Relaxed point defects in GaAs3In2 (P3m1)

Each is one defect in a periodic cell, named by the atoms that it adds and removes. Nearby atoms may have rearranged, and its site needn't be the most stable one. Unless it was free, the lattice is the bulk crystal's, which may come from another functional.

One As vacancy (As26Ga9In18, charge -3), relaxed in r2SCAN:
53
Lattice="-12.6501 0 0 -6.3251 -10.9553 0 -6.3251 3.6518 10.3617" pbc="T T T"
Ga -12.636 -7.329 0.046
Ga -14.777 -3.62 0.048
Ga -10.533 -3.649 0.005
Ga -4.249 0.005 0.043
Ga -16.864 -7.307 0.058
Ga -8.416 -7.301 0.099
Ga -6.318 -3.628 0.086
Ga -12.647 0.018 0.1
Ga -8.396 0.006 0.068
As -16.905 -7.329 2.505
As -12.637 -7.305 2.523
As -6.322 -3.672 2.536
As -14.781 -3.599 2.525
As -10.564 -3.644 2.458
As -8.436 0.018 2.519
As -4.199 0.014 2.501
As -12.644 0.167 2.547
As -8.32 -7.356 2.552
In -12.674 -4.855 3.439
In -8.477 -4.897 3.423
In -10.592 -1.203 3.403
In -6.315 -1.215 3.425
In -14.781 -8.49 3.477
In -10.492 -8.485 3.464
In -16.849 -4.912 3.487
In -14.693 -1.158 3.506
In -18.872 -8.44 4.038
As -8.493 -4.827 6.049
As -10.515 -1.319 6.033
As -14.942 -8.638 6.125
As -10.329 -8.576 6.102
As -17.048 -4.985 6.123
As -12.749 -4.923 6.084
As -6.283 -1.213 6.062
As -14.723 -1.003 6.149
In -19.253 -6.543 6.843
In -11.038 1.115 6.882
In -14.881 -6.161 7.006
In -10.576 -6.108 6.976
In -16.801 -2.473 6.972
In -12.692 -2.447 6.974
In -8.382 -2.437 7.034
In -6.281 1.239 6.995
In -13.983 1.615 7.055
As -23.186 -6.088 9.65
As -18.979 -6.07 9.591
As -10.558 1.219 9.59
As -14.763 -6.085 9.667
As -21.059 -2.416 9.684
As -16.856 -2.443 9.65
As -12.642 -2.425 9.654
As -18.974 1.229 9.663
As -14.729 1.228 9.652

One As vacancy (As26Ga9In18, charge +1), relaxed in r2SCAN:
53
Lattice="-12.6501 0 0 -6.3251 -10.9553 0 -6.3251 3.6518 10.3617" pbc="T T T"
Ga -16.872 -7.3 0.033
Ga -12.651 -7.318 0.044
Ga -8.431 -7.3 0.031
Ga -10.529 -3.649 0.046
Ga -12.651 0.002 0.043
Ga -6.327 -3.652 0.082
Ga -14.772 -3.649 0.052
Ga -8.441 -0.018 0.08
Ga -4.209 -0.019 0.08
As -16.819 -7.268 2.509
As -12.649 -7.323 2.5
As -8.481 -7.27 2.506
As -14.771 -3.657 2.515
As -10.527 -3.657 2.51
As -6.324 -3.656 2.524
As -12.649 -0.093 2.516
As -8.437 0.003 2.52
As -4.211 0.002 2.521
In -18.975 -8.544 3.045
In -12.648 -4.878 3.423
In -6.324 -1.218 3.434
In -14.743 -8.536 3.473
In -10.556 -8.538 3.473
In -16.875 -4.847 3.498
In -8.424 -4.848 3.493
In -14.789 -1.239 3.489
In -10.509 -1.24 3.484
As -14.825 -8.52 6.102
As -10.47 -8.516 6.102
As -16.906 -4.914 6.127
As -12.655 -4.862 6.058
As -8.403 -4.915 6.125
As -10.564 -1.153 6.106
As -6.324 -1.207 6.068
As -14.733 -1.14 6.109
In -14.745 -6.079 7.032
In -10.565 -6.077 7.034
In -16.874 -2.417 7.043
In -12.652 -2.438 7.016
In -8.42 -2.421 7.045
In -6.319 1.209 7.047
In -10.761 1.344 7.014
In -14.514 1.366 7.007
In -18.981 -6.287 7.055
As -23.192 -6.091 9.685
As -18.975 -6.135 9.696
As -14.759 -6.091 9.683
As -21.079 -2.437 9.681
As -16.871 -2.438 9.679
As -12.65 -2.43 9.67
As -18.975 1.212 9.686
As -14.732 1.224 9.67
As -10.567 1.221 9.675

One As vacancy (As26Ga9In18, charge -1), relaxed in r2SCAN:
53
Lattice="-12.6501 0 0 -6.3251 -10.9553 0 -6.3251 3.6518 10.3617" pbc="T T T"
Ga -14.737 -3.638 0.049
Ga -10.564 -3.637 0.049
Ga -8.396 -0.014 0.027
Ga -4.254 -0.013 0.027
Ga -16.879 -7.306 0.059
Ga -8.421 -7.304 0.061
Ga -6.327 -3.664 0.121
Ga -18.976 -10.842 0.193
As -12.65 -7.371 2.456
As -16.852 -7.272 2.511
As -8.448 -7.268 2.512
As -14.719 -3.586 2.498
As -10.585 -3.585 2.497
As -8.426 0.006 2.485
As -4.218 0.008 2.486
As -6.326 -3.685 2.563
As -12.647 0.311 2.7
In -12.651 -4.912 3.385
In -16.791 -4.84 3.447
In -8.512 -4.838 3.446
In -6.321 -1.224 3.437
In -14.701 -1.14 3.438
In -10.594 -1.139 3.438
In -14.778 -8.522 3.485
In -10.521 -8.52 3.485
In -18.974 -8.094 3.898
As -12.653 -4.997 6.035
As -14.981 -8.628 6.136
As -10.318 -8.628 6.135
As -16.857 -4.87 6.079
As -8.452 -4.873 6.078
As -14.734 -1.232 6.075
As -10.561 -1.235 6.075
As -6.323 -1.186 6.085
In -18.978 -6.398 6.534
In -14.782 -6.161 7.019
In -10.526 -6.164 7.02
In -12.649 -2.547 6.968
In -16.874 -2.42 7.042
In -8.417 -2.424 7.042
In -14.23 1.18 7.079
In -11.057 1.174 7.08
In -6.323 1.259 7.053
As -18.975 -6.198 9.395
As -12.649 -2.443 9.645
As -23.179 -6.085 9.681
As -14.771 -6.084 9.681
As -21.072 -2.444 9.684
As -16.875 -2.444 9.684
As -14.752 1.19 9.697
As -10.549 1.189 9.7
As -18.975 1.292 9.724
Ga -18.975 -3.738 10.327

One As vacancy (As26Ga9In18, charge -2, atomic moments summing to 0.6 μB), relaxed in r2SCAN:
53
Lattice="-12.6501 0 0 -6.3251 -10.9553 0 -6.3251 3.6518 10.3617" pbc="T T T"
Ga -12.647 -7.368 0.003
Ga -14.748 -3.641 0.042
Ga -10.549 -3.643 0.026
Ga -8.393 0.003 0.041
Ga -4.254 0.007 0.043
Ga -18.976 -10.892 0.147
Ga -16.877 -7.302 0.064
Ga -8.427 -7.297 0.07
Ga -6.331 -3.646 0.108
As -16.888 -7.292 2.512
As -12.646 -7.341 2.494
As -8.4 -7.295 2.519
As -14.742 -3.597 2.503
As -10.572 -3.601 2.481
As -8.432 0.013 2.497
As -4.208 0.011 2.501
As -6.328 -3.678 2.552
As -12.647 0.249 2.619
In -12.655 -4.886 3.409
In -8.501 -4.859 3.447
In -10.596 -1.157 3.426
In -6.321 -1.219 3.43
In -14.789 -8.504 3.474
In -10.504 -8.503 3.482
In -16.814 -4.864 3.466
In -14.693 -1.153 3.457
In -18.959 -8.246 3.951
As -14.971 -8.613 6.128
As -10.307 -8.606 6.13
As -12.682 -4.972 6.058
As -16.944 -4.902 6.095
As -8.444 -4.871 6.075
As -10.551 -1.261 6.063
As -14.732 -1.154 6.096
As -6.318 -1.19 6.071
In -19.057 -6.531 6.659
In -14.831 -6.137 7.012
In -10.53 -6.137 7.008
In -12.67 -2.513 6.972
In -16.857 -2.433 7.012
In -8.409 -2.441 7.033
In -11.023 1.159 7.035
In -14.109 1.312 7.046
In -6.307 1.255 7.025
As -18.975 -6.132 9.487
As -12.651 -2.433 9.649
As -23.185 -6.084 9.672
As -14.769 -6.081 9.674
As -21.07 -2.435 9.68
As -16.875 -2.437 9.666
As -14.744 1.215 9.667
As -10.55 1.207 9.675
As -18.974 1.26 9.69

One Ga vacancy (As27Ga8In18, charge -3), loosely relaxed in r2SCAN:
53
Lattice="-12.6501 0 0 -6.3251 -10.9553 0 -6.3251 3.6518 10.3617" pbc="T T T"
Ga -14.785 -10.882 0.031
Ga -10.525 -10.876 0.033
Ga -16.816 -7.382 0.037
Ga -8.495 -7.38 0.036
Ga -12.655 -7.296 0.036
Ga -14.679 -3.657 0.031
Ga -10.628 -3.658 0.032
Ga -6.326 -3.661 0.038
As -12.651 -0.007 2.075
As -16.885 -7.308 2.514
As -12.655 -7.293 2.507
As -8.425 -7.308 2.513
As -14.762 -3.624 2.51
As -10.543 -3.625 2.511
As -6.327 -3.648 2.503
As -8.444 -0.003 2.514
As -4.212 0 2.515
In -18.98 -8.694 3.374
In -16.857 -4.873 3.436
In -8.447 -4.873 3.437
In -6.326 -1.207 3.446
In -14.625 -1.125 3.38
In -10.679 -1.127 3.383
In -14.769 -8.522 3.472
In -10.541 -8.519 3.473
In -12.653 -4.851 3.47
As -18.977 -8.529 6.042
As -14.753 -1.213 6.049
As -14.743 -8.503 6.117
As -10.563 -8.506 6.118
As -16.86 -4.868 6.069
As -12.653 -4.895 6.119
As -8.447 -4.869 6.071
As -10.553 -1.214 6.051
As -6.328 -1.192 6.078
In -18.978 -6.088 7.004
In -16.872 -2.431 7.018
In -12.654 -2.443 7.048
In -8.434 -2.432 7.019
In -14.763 1.216 7.044
In -10.541 1.217 7.044
In -14.783 -6.077 7.164
In -10.523 -6.079 7.165
In -6.328 1.207 7.171
As -18.981 -6.081 9.658
As -12.654 -2.47 9.698
As -21.089 -2.43 9.67
As -16.871 -2.428 9.67
As -14.776 1.218 9.692
As -10.528 1.223 9.692
As -23.242 -6.139 9.785
As -14.719 -6.133 9.783
As -18.977 1.3 9.789

One Ga vacancy (As27Ga8In18, charge -2, atomic moments summing to 0.6 μB), loosely relaxed in r2SCAN:
53
Lattice="-12.6501 0 0 -6.3251 -10.9553 0 -6.3251 3.6518 10.3617" pbc="T T T"
Ga -12.652 -7.302 0.046
Ga -14.659 -3.669 0.026
Ga -10.641 -3.666 0.028
Ga -6.328 -3.661 0.036
Ga -16.818 -7.345 0.065
Ga -8.482 -7.335 0.072
Ga -8.449 0.016 0.076
Ga -4.219 0.011 0.08
As -12.654 0.06 2.011
As -16.881 -7.288 2.528
As -12.652 -7.298 2.512
As -8.422 -7.287 2.533
As -6.327 -3.652 2.494
As -14.751 -3.615 2.5
As -10.555 -3.613 2.501
As -8.451 -0.004 2.533
As -4.205 -0.004 2.536
In -18.974 -8.672 3.377
In -16.85 -4.853 3.447
In -14.595 -1.128 3.364
In -10.709 -1.124 3.368
In -14.769 -8.514 3.474
In -10.534 -8.513 3.475
In -12.653 -4.855 3.462
In -8.455 -4.849 3.45
In -6.328 -1.23 3.461
As -18.978 -8.534 6.042
As -14.746 -1.208 6.037
As -10.558 -1.209 6.04
As -14.736 -8.527 6.118
As -10.571 -8.527 6.118
As -16.863 -4.874 6.082
As -12.653 -4.883 6.112
As -8.453 -4.876 6.084
As -6.328 -1.216 6.082
In -18.982 -6.101 7.007
In -16.857 -2.431 7.017
In -12.653 -2.431 7.046
In -8.447 -2.434 7.019
In -14.761 1.215 7.041
In -10.546 1.215 7.043
In -14.766 -6.095 7.118
In -10.547 -6.098 7.126
In -6.328 1.18 7.169
As -18.981 -6.094 9.672
As -14.808 -6.078 9.747
As -12.651 -2.464 9.699
As -21.085 -2.438 9.675
As -16.868 -2.436 9.674
As -14.783 1.204 9.693
As -10.52 1.201 9.694
As -23.171 -6.089 9.754
As -18.976 1.289 9.768

One In vacancy (As27Ga9In17, charge -3), relaxed in r2SCAN:
53
Lattice="-12.6501 0 0 -6.3251 -10.9553 0 -6.3251 3.6518 10.3617" pbc="T T T"
Ga -12.651 -7.294 0.048
Ga -14.745 -3.651 0.078
Ga -6.325 -3.676 0.084
Ga -10.557 -3.65 0.077
Ga -8.435 -0.004 0.075
Ga -4.212 -0.002 0.075
Ga -16.846 -7.305 0.21
Ga -8.461 -7.3 0.209
Ga -12.648 0.015 0.231
As -12.652 -7.31 2.503
As -6.324 -3.691 2.539
As -14.779 -3.617 2.531
As -10.525 -3.615 2.53
As -8.44 0.003 2.528
As -4.201 0.007 2.528
As -17.131 -7.489 2.618
As -8.177 -7.477 2.616
As -12.644 0.415 2.643
In -14.857 -8.455 3.393
In -10.444 -8.451 3.394
In -16.849 -5.024 3.392
In -8.453 -5.016 3.394
In -12.651 -4.857 3.417
In -6.319 -1.236 3.44
In -14.617 -1.12 3.391
In -10.674 -1.12 3.393
As -18.973 -8.536 5.744
As -14.781 -8.533 6.066
As -10.517 -8.532 6.066
As -16.891 -4.887 6.06
As -12.651 -4.866 6.081
As -8.41 -4.887 6.062
As -14.756 -1.186 6.063
As -10.541 -1.186 6.064
As -6.324 -1.21 6.086
In -18.975 -6.251 6.977
In -14.775 -6.097 7.039
In -10.526 -6.097 7.039
In -16.847 -2.45 7.01
In -12.649 -2.414 7.041
In -8.451 -2.45 7.013
In -6.324 1.244 7.031
In -14.631 1.29 6.992
In -10.666 1.29 6.994
As -23.193 -6.08 9.693
As -18.974 -6.09 9.651
As -14.754 -6.078 9.694
As -12.651 -2.461 9.7
As -21.09 -2.434 9.67
As -16.864 -2.432 9.667
As -18.975 1.245 9.688
As -14.758 1.207 9.665
As -10.542 1.208 9.666

One In vacancy (As27Ga9In17, charge -2, atomic moments summing to 0.6 μB), relaxed in r2SCAN:
53
Lattice="-12.6501 0 0 -6.3251 -10.9553 0 -6.3251 3.6518 10.3617" pbc="T T T"
Ga -16.864 -7.317 0.15
Ga -12.651 -7.31 0.051
Ga -8.436 -7.317 0.136
Ga -14.751 -3.655 0.075
Ga -10.547 -3.654 0.074
Ga -6.325 -3.66 0.075
Ga -8.436 0 0.062
Ga -4.217 -0.001 0.064
Ga -12.651 0.004 0.227
As -12.651 -7.326 2.517
As -6.319 -3.671 2.529
As -14.764 -3.623 2.53
As -10.535 -3.619 2.53
As -8.452 -0.013 2.519
As -4.196 -0.019 2.52
As -17.081 -7.431 2.578
As -8.25 -7.413 2.569
As -12.65 0.447 2.635
In -14.847 -8.516 3.443
In -10.462 -8.527 3.45
In -16.856 -4.975 3.419
In -8.433 -4.956 3.429
In -12.648 -4.869 3.433
In -14.603 -1.13 3.399
In -10.689 -1.125 3.404
In -6.325 -1.232 3.46
As -18.972 -8.529 5.73
As -14.783 -8.535 6.09
As -10.513 -8.534 6.095
As -16.894 -4.884 6.072
As -12.651 -4.862 6.084
As -8.405 -4.884 6.08
As -14.756 -1.18 6.062
As -10.541 -1.179 6.066
As -6.323 -1.21 6.096
In -18.973 -6.256 6.978
In -14.774 -6.09 7.031
In -10.529 -6.088 7.033
In -16.841 -2.446 7.011
In -12.649 -2.408 7.025
In -8.453 -2.444 7.015
In -6.324 1.233 7.046
In -14.615 1.288 6.993
In -10.679 1.29 6.995
As -18.975 -6.095 9.649
As -23.199 -6.093 9.684
As -14.752 -6.095 9.683
As -21.088 -2.443 9.679
As -16.862 -2.442 9.676
As -12.647 -2.449 9.684
As -18.973 1.23 9.702
As -14.756 1.211 9.662
As -10.541 1.209 9.664

One interstitial As atom (As28Ga9In18, charge +1), relaxed in r2SCAN:
55
Lattice="-12.6501 0 0 -6.3251 -10.9553 0 -6.3251 3.6518 10.3617" pbc="T T T"
Ga -12.613 -7.373 0.11
Ga -8.399 -7.238 0.081
Ga -4.142 -7.062 0.062
Ga -10.459 -3.888 0.102
Ga -6.347 -3.578 0.075
Ga -8.529 0.014 0.092
Ga -4.246 -0.015 0.123
Ga -14.873 -3.732 0.155
As -11.684 -1.12 0.582
As -16.827 -7.308 2.494
As -12.617 -7.332 2.545
As -8.404 -7.345 2.519
As -6.319 -3.622 2.51
As -8.489 0.005 2.545
As -14.795 -3.726 2.573
As -10.494 -3.69 2.551
As -4.224 0.021 2.559
As -12.653 -0.229 2.674
In -18.921 -8.585 3.346
In -12.625 -4.888 3.432
In -14.733 -8.523 3.49
In -10.514 -8.515 3.526
In -16.928 -4.909 3.482
In -8.373 -4.906 3.45
In -14.876 -1.324 3.525
In -6.355 -1.199 3.457
In -10.466 -1.303 3.676
As -18.953 -8.583 6.012
As -14.742 -8.504 6.128
As -16.907 -4.871 6.088
As -8.346 -4.852 6.062
As -12.649 -4.814 6.054
As -14.758 -1.213 6.135
As -6.298 -1.184 6.092
As -10.532 -8.481 6.16
As -10.481 -1.244 6.264
In -14.761 -6.034 6.943
In -10.5 -5.987 6.912
In -18.963 -6.168 7.039
In -16.867 -2.446 7.035
In -8.345 -2.457 7.091
In -12.648 -2.421 7.077
In -14.74 1.227 7.053
In -10.528 1.233 7.063
In -6.313 1.231 7.081
As -23.009 -5.674 9.528
As -14.871 -5.921 9.598
As -18.994 -6.15 9.697
As -16.828 -2.556 9.677
As -20.992 -2.405 9.719
As -12.639 -2.353 9.712
As -18.997 0.709 9.712
As -14.803 1.219 9.692
As -10.546 1.24 9.705
Ga -12.593 -6.503 9.998

One interstitial As atom (As28Ga9In18, charge -1), loosely relaxed in r2SCAN:
55
Lattice="-12.6501 0 0 -6.3251 -10.9553 0 -6.3251 3.6518 10.3617" pbc="T T T"
Ga -18.938 -10.93 0.032
Ga -16.814 -7.34 0.033
Ga -10.498 -3.605 0.023
Ga -8.345 0.005 0.028
Ga -4.116 -0.034 0.068
Ga -14.547 -3.821 0.187
Ga -6.441 -3.848 0.162
As -12.574 -7.28 2.444
As -8.445 -7.277 2.441
As -16.829 -7.329 2.46
As -10.498 -3.636 2.499
As -4.172 -0.051 2.501
As -12.617 0.008 2.477
As -8.38 0.01 2.477
As -14.691 -3.716 2.602
As -6.309 -3.72 2.581
In -18.993 -8.487 3.349
In -10.51 -8.551 3.409
In -14.672 -8.491 3.378
In -14.698 -1.245 3.427
In -10.498 -1.196 3.43
In -6.302 -1.249 3.419
In -16.828 -4.937 3.48
In -12.555 -4.897 3.503
In -8.44 -4.896 3.506
As -18.968 -8.492 5.942
As -14.774 -8.519 5.978
As -10.535 -8.533 6.042
As -16.836 -4.858 6.094
As -12.608 -4.885 6.117
As -8.41 -4.876 6.121
As -14.711 -1.204 6.062
As -10.507 -1.224 6.077
As -6.304 -1.206 6.055
In -18.938 -6.113 7.026
In -14.733 -6.117 7.02
In -10.507 -6.121 7.038
In -16.832 -2.409 7.003
In -12.622 -2.435 7.021
In -8.39 -2.426 7.031
In -14.718 1.245 6.991
In -10.575 1.196 7.022
In -6.354 1.237 7.008
As -11.835 1.643 9.391
As -9.17 1.646 9.387
As -16.824 -2.388 9.636
As -14.768 1.231 9.645
As -23.131 -6.103 9.672
As -18.89 -6.034 9.669
As -14.711 -6.006 9.664
As -21.016 -2.487 9.673
As -12.617 -2.504 9.663
As -18.876 1.239 9.656
Ga -18.909 -3.649 10.355
Ga -14.74 -3.627 10.355

One interstitial Ga atom (As27Ga10In18, charge +3), relaxed in r2SCAN:
55
Lattice="-12.6501 0 0 -6.3251 -10.9553 0 -6.3251 3.6518 10.3617" pbc="T T T"
Ga -12.643 -7.292 0.044
Ga -8.44 -7.294 0.042
Ga -10.542 -3.657 0.031
Ga -14.773 -3.64 0.044
Ga -6.313 -3.642 0.043
Ga -4.216 -0.011 0.049
Ga -16.868 -9.759 1.817
As -16.87 -7.343 2.493
As -12.603 -7.264 2.485
As -8.483 -7.266 2.483
As -14.732 -3.658 2.496
As -10.541 -3.692 2.474
As -6.349 -3.66 2.496
As -12.649 0.032 2.49
As -8.43 0.03 2.49
As -4.214 0.011 2.5
In -10.543 -8.522 3.458
In -19.115 -8.44 3.549
In -14.621 -8.44 3.546
In -12.637 -4.865 3.48
In -8.445 -4.868 3.481
In -16.865 -4.755 3.516
In -10.536 -1.354 3.533
In -14.85 -1.277 3.534
In -6.23 -1.276 3.532
As -10.543 -8.554 6.082
As -18.969 -8.52 6.133
As -14.768 -8.52 6.131
As -16.865 -4.88 6.104
As -12.669 -4.855 6.101
As -8.409 -4.853 6.103
As -14.747 -1.213 6.121
As -10.54 -1.208 6.117
As -6.334 -1.212 6.12
In -10.538 -6.098 6.86
In -18.97 -6.09 7.042
In -14.759 -6.089 7.039
In -16.866 -2.439 7.024
In -12.641 -2.434 7.04
In -8.439 -2.432 7.042
In -14.756 1.221 7.034
In -10.543 1.213 7.049
In -6.329 1.222 7.034
As -23.19 -6.081 9.684
As -18.936 -6.067 9.672
As -14.794 -6.069 9.669
As -21.059 -2.411 9.674
As -16.866 -2.437 9.662
As -12.672 -2.412 9.671
As -18.978 1.183 9.666
As -14.754 1.185 9.666
As -10.542 1.219 9.68
Ga -10.542 -3.533 10.345
Ga -14.649 3.598 10.345
Ga -6.433 3.598 10.344

One interstitial In atom (As27Ga9In19, charge +3), relaxed in r2SCAN:
55
Lattice="-12.6501 0 0 -6.3251 -10.9553 0 -6.3251 3.6518 10.3617" pbc="T T T"
Ga -16.868 -7.311 0.079
Ga -12.649 -7.311 0.091
Ga -8.43 -7.31 0.081
Ga -14.757 -3.656 0.078
Ga -10.541 -3.655 0.079
Ga -6.324 -3.661 0.093
Ga -8.429 -0.007 0.082
Ga -4.218 -0.008 0.08
As -16.816 -7.264 2.515
As -12.647 -7.312 2.531
As -8.479 -7.269 2.516
As -14.745 -3.708 2.514
As -10.55 -3.702 2.516
As -6.325 -3.636 2.529
As -12.642 0.018 2.522
As -8.383 0.047 2.518
As -4.255 0.041 2.516
In -18.971 -8.365 3.354
In -14.882 -1.29 3.357
In -10.405 -1.285 3.361
In -14.75 -8.503 3.484
In -10.547 -8.509 3.483
In -12.646 -4.895 3.47
In -8.415 -4.851 3.455
In -16.884 -4.846 3.455
In -6.321 -1.222 3.464
In -12.654 -0.01 5.196
As -18.978 -8.494 6.109
As -14.726 -8.501 6.098
As -10.578 -8.503 6.097
As -16.833 -4.884 6.083
As -12.65 -4.921 6.086
As -8.468 -4.886 6.084
As -14.8 -1.24 6.112
As -10.508 -1.237 6.111
As -6.329 -1.193 6.09
In -14.746 -6.1 7.084
In -10.555 -6.101 7.086
In -18.975 -5.939 7.103
In -12.654 -2.577 7.146
In -16.994 -2.511 7.12
In -8.314 -2.512 7.119
In -6.328 1.221 7.076
In -14.877 1.271 7.155
In -10.428 1.273 7.154
As -23.183 -6.092 9.72
As -18.973 -6.1 9.711
As -14.766 -6.09 9.718
As -21.086 -2.441 9.725
As -16.862 -2.439 9.725
As -12.649 -2.441 9.749
As -18.974 1.201 9.712
As -14.754 1.208 9.756
As -10.544 1.207 9.756
Ga -12.652 -7.313 10.311

In in place of one As atom (As26Ga9In19, charge -1, atomic moments summing to 0.6 μB), relaxed in r2SCAN:
54
Lattice="-12.6501 0 0 -6.3251 -10.9553 0 -6.3251 3.6518 10.3617" pbc="T T T"
Ga -12.647 -7.317 0.026
Ga -8.435 -7.316 0.023
Ga -10.537 -3.686 0.032
Ga -10.508 -10.906 0.083
Ga -16.854 -7.311 0.066
Ga -6.39 -3.771 0.072
Ga -12.654 0.003 0.051
Ga -8.402 0.009 0.064
Ga -14.705 -3.734 0.155
As -16.867 -7.297 2.506
As -12.633 -7.29 2.479
As -8.464 -7.276 2.472
As -10.526 -3.679 2.476
As -6.328 -3.656 2.523
As -12.654 -0.004 2.493
As -8.425 0.004 2.505
As -14.704 -3.67 2.591
As -4.206 0.077 2.551
In -19.012 -8.506 3.383
In -14.734 -8.505 3.423
In -10.539 -1.248 3.392
In -6.302 -1.202 3.434
In -10.544 -8.481 3.512
In -16.857 -4.871 3.457
In -12.602 -4.895 3.508
In -8.427 -4.875 3.49
In -14.77 -1.204 3.452
As -19.022 -8.502 5.988
As -14.792 -8.54 6.035
As -10.547 -1.245 5.996
As -10.569 -8.493 6.135
As -16.865 -4.88 6.086
As -12.644 -4.889 6.126
As -8.43 -4.863 6.118
As -14.753 -1.21 6.084
As -6.331 -1.215 6.069
In -18.97 -6.112 7.039
In -14.764 -6.128 7.033
In -16.868 -2.438 7.003
In -12.635 -2.435 7.016
In -8.451 -2.414 7.032
In -14.765 1.231 7.018
In -10.621 1.192 6.963
In -6.367 1.218 7.029
In -10.53 -6.07 7.087
As -16.867 -2.45 9.637
As -23.177 -6.094 9.717
As -18.961 -6.064 9.684
As -14.743 -6.053 9.679
As -21.067 -2.463 9.684
As -12.66 -2.494 9.666
As -18.972 1.202 9.684
As -14.762 1.21 9.673
In -10.525 1.238 9.684

As in place of one In atom (As73Ga24In47, charge +2), relaxed in r2SCAN:
144
Lattice="6.3251 10.9553 -10.3617 6.3251 10.9553 10.3617 12.6501 -7.3035 -10.3617" pbc="T T T"
Ga 18.976 3.663 -20.686
As 18.954 3.643 -18.225
In 16.843 2.428 -17.29
In 19.019 6.067 -17.298
As 14.762 -1.234 -14.667
As 16.841 2.418 -14.658
As 19.074 6.03 -14.58
As 14.807 6.09 -14.641
In 14.726 1.197 -13.704
In 16.866 4.817 -13.658
In 12.68 4.869 -13.692
In 10.54 8.524 -13.698
In 14.748 8.529 -13.698
In 19.021 8.551 -13.657
As 12.65 -2.434 -11.052
As 14.75 1.209 -11.057
As 14.748 8.526 -11.054
As 21.084 12.184 -11.056
As 10.54 1.225 -11.046
As 12.645 4.872 -11.048
As 16.841 4.872 -11.034
As 10.54 8.525 -11.049
As 18.959 8.54 -11.034
As 16.861 12.173 -11.047
Ga 14.755 -3.649 -10.326
Ga 12.645 0.003 -10.307
Ga 16.845 -0.011 -10.302
Ga 14.733 3.641 -10.298
Ga 18.915 3.618 -10.349
Ga 10.542 3.662 -10.294
Ga 8.434 7.334 -10.285
Ga 12.646 7.309 -10.302
Ga 16.85 7.318 -10.294
Ga 21.085 7.375 -10.35
Ga 10.54 10.963 -10.321
Ga 14.757 10.962 -10.302
Ga 18.976 10.988 -10.297
Ga 23.193 10.988 -10.301
As 14.758 -3.624 -7.865
As 12.639 0.012 -7.857
As 14.759 3.655 -7.853
As 12.646 7.299 -7.852
As 16.86 7.306 -7.851
As 10.559 10.949 -7.86
As 14.763 10.961 -7.851
As 18.975 10.954 -7.852
As 21.07 14.612 -7.856
As 10.561 -3.661 -7.817
As 8.433 0.002 -7.841
As 10.543 3.662 -7.845
As 8.432 7.334 -7.817
As 16.863 14.601 -7.843
In 8.436 -4.868 -6.91
In 10.546 -1.213 -6.911
In 14.754 -1.185 -6.928
In 8.443 2.441 -6.905
In 12.651 2.446 -6.908
In 16.882 2.452 -6.942
In 6.326 6.099 -6.912
In 10.54 6.096 -6.908
In 14.756 6.089 -6.909
In 18.969 6.092 -6.924
In 12.67 9.731 -6.922
In 16.868 9.742 -6.91
In 21.079 9.718 -6.943
In 8.433 9.796 -6.933
In 10.498 13.372 -6.934
In 14.756 13.39 -6.905
In 18.972 13.387 -6.906
As 10.563 -1.262 -4.28
As 6.315 -1.212 -4.297
As 14.754 -1.182 -4.294
As 4.221 2.445 -4.291
As 8.447 2.419 -4.274
As 16.881 2.441 -4.305
As 12.635 2.459 -4.279
As 6.358 6.115 -4.279
As 10.503 6.127 -4.273
As 14.754 6.083 -4.278
As 18.975 6.086 -4.294
As 12.674 9.725 -4.285
As 16.87 9.744 -4.279
As 14.703 13.404 -4.272
As 18.949 13.389 -4.277
As 12.637 16.996 -4.279
As 16.885 17.038 -4.273
As 8.432 9.857 -4.216
As 10.438 13.336 -4.216
As 8.433 12.178 -3.354
In 6.325 1.222 -3.338
In 10.561 1.198 -3.329
In 14.76 1.266 -3.341
In 4.229 4.888 -3.341
In 8.435 4.854 -3.311
In 12.632 4.901 -3.328
In 16.871 4.872 -3.339
In 6.282 8.542 -3.301
In 10.586 8.549 -3.292
In 14.788 8.509 -3.314
In 18.979 8.521 -3.34
In 12.65 12.125 -3.292
In 16.834 12.178 -3.329
In 14.774 15.838 -3.312
In 10.498 15.862 -3.3
As 8.431 12.172 -0.812
As 2.107 1.218 -0.697
As 6.322 1.215 -0.688
As 4.213 4.864 -0.691
As 8.42 4.855 -0.666
As 12.642 4.865 -0.683
As 16.865 4.869 -0.689
As 6.317 8.494 -0.676
As 10.549 8.495 -0.667
As 14.774 8.511 -0.664
As 12.675 12.177 -0.666
As 10.557 15.845 -0.675
As 14.761 15.843 -0.667
As 12.65 19.483 -0.69
Ga 10.602 10.923 0.02
Ga 6.305 3.642 0.077
Ga 10.539 3.651 0.069
Ga 14.758 3.662 0.056
Ga 8.431 7.285 0.077
Ga 12.675 7.29 0.075
Ga 16.89 7.296 0.076
Ga 14.787 10.948 0.074
Ga 12.666 14.625 0.075
As 6.304 3.64 2.546
As 4.222 7.31 2.505
As 8.432 7.294 2.522
As 12.649 7.302 2.52
As 6.354 10.972 2.463
As 10.513 10.972 2.471
As 8.433 14.572 2.462
As 12.656 14.615 2.52
As 10.538 18.252 2.507
In 8.432 9.733 3.442
In 12.635 9.749 3.427
In 10.548 13.398 3.441
In 6.318 6.087 3.451
In 10.545 6.08 3.458
As 8.424 9.727 6.073
In 6.315 8.504 7.022
In 8.434 12.175 7.013
